Relaxed crystal structures

Hg3TiS2F6 (P-3m1), relaxed in r2SCAN+rVV10:
{"group": "P-3m1", "cell": {"a": 7.503, "c": 4.508}, "sites": [["Hg", "3e", 0.5, 0, 0], ["Ti", "1b", 0, 0, 0.5], ["S", "2d", "1/3", "2/3", 0.2099], ["F", "6i", 0.119, 0.881, 0.2669]]}

LuSF (P4/nmm), relaxed in r2SCAN+rVV10:
{"group": "P4/nmm", "origin": 2, "cell": {"a": 3.673, "c": 6.733}, "sites": [["Lu", "2c", 0.25, 0.25, 0.2277], ["S", "2c", 0.25, 0.25, 0.6442], ["F", "2a", 0.75, 0.25, 0]]}

Lu2SF4 (R-3m), relaxed in r2SCAN+rVV10:
{"group": "R-3m", "cell": {"a": 3.842, "c": 21.188}, "sites": [["Lu", "6c", 0, 0, 0.2447], ["S", "3a", 0, 0, 0], ["F", "6c", 0, 0, 0.1402], ["F", "6c", 0, 0, 0.4292]]}

Lu3SeSF5 (R3m), relaxed in r2SCAN+rVV10:
{"group": "R3m", "cell": {"a": 3.858, "c": 32.933}, "sites": [["Lu", "3a", 0, 0, 0.7226], ["Lu", "3a", 0, 0, 0.8429], ["Lu", "3a", 0, 0, 0.2762], ["S", "3a", 0, 0, -0.0001], ["Se", "3a", 0, 0, 0.1161], ["F", "3a", 0, 0, 0.39], ["F", "3a", 0, 0, 0.5139], ["F", "3a", 0, 0, 0.2091], ["F", "3a", 0, 0, 0.9102], ["F", "3a", 0, 0, 0.6049]]}

Lu2HgS2F4 (P-3m1), relaxed in r2SCAN+rVV10:
{"group": "P-3m1", "cell": {"a": 3.854, "c": 10.246}, "sites": [["Hg", "1a", 0, 0, 0], ["Lu", "2d", "1/3", "2/3", 0.661], ["S", "2d", "1/3", "2/3", 0.1558], ["F", "2c", 0, 0, 0.3524], ["F", "2d", "1/3", "2/3", 0.4452]]}

Lu3SeSF5 (R3m), relaxed in r2SCAN:
{"group": "R3m", "cell": {"a": 3.872, "c": 33.095}, "sites": [["Lu", "3a", 0, 0, 0.7226], ["Lu", "3a", 0, 0, 0.8429], ["Lu", "3a", 0, 0, 0.2762], ["S", "3a", 0, 0, -0.0001], ["Se", "3a", 0, 0, 0.1161], ["F", "3a", 0, 0, 0.39], ["F", "3a", 0, 0, 0.5137], ["F", "3a", 0, 0, 0.2092], ["F", "3a", 0, 0, 0.9101], ["F", "3a", 0, 0, 0.605]]}

Lu3SeSF5 (R3m), relaxed in r2SCAN+rVV10:
{"group": "R3m", "cell": {"a": 3.899, "c": 38.302}, "sites": [["Lu", "3a", 0, 0, 0.6292], ["Lu", "3a", 0, 0, 0.0701], ["Lu", "3a", 0, 0, 0.1805], ["S", "3a", 0, 0, -0.0004], ["Se", "3a", 0, 0, 0.254], ["F", "3a", 0, 0, 0.1253], ["F", "3a", 0, 0, 0.7271], ["F", "3a", 0, 0, 0.4149], ["F", "3a", 0, 0, 0.5232], ["F", "3a", 0, 0, 0.8356]]}

Lu3SeSF5 (P63mc), relaxed in r2SCAN+rVV10:
{"group": "P6_3mc", "cell": {"a": 3.858, "c": 21.984}, "sites": [["Lu", "2a", 0, 0, 0.0839], ["Lu", "2b", "1/3", "2/3", 0.7647], ["Lu", "2b", "1/3", "2/3", 0.4144], ["S", "2b", "1/3", "2/3", -0.0003], ["Se", "2b", "1/3", "2/3", 0.1743], ["F", "2b", "1/3", "2/3", 0.584], ["F", "2a", 0, 0, 0.2719], ["F", "2b", "1/3", "2/3", 0.3138], ["F", "2b", "1/3", "2/3", 0.8653], ["F", "2a", 0, 0, 0.4074]]}
